Relaxed surfaces of Bi2SiTe4 (R-3m)

Miller indices refer to the conventional cell with roughly a = 4.3 Å, c = 41.7 Å. A slab's termination, or an adsorbate's site, needn't be the most stable one. Unless it was free, the lattice is the bulk crystal's, which may come from another functional.

A (0001) slab (Bi2SiTe4), relaxed in r2SCAN+rVV10:
7
Lattice="4.2947 0 0 -2.1473 3.7193 0 0 0 25.3907" pbc="T T F"
Te 0 0 7.236
Bi 0 2.48 8.992
Te 2.147 1.24 11.116
Si 0 0 12.695
Te 0 2.48 14.275
Bi 2.147 1.24 16.399
Te 0 0 18.155
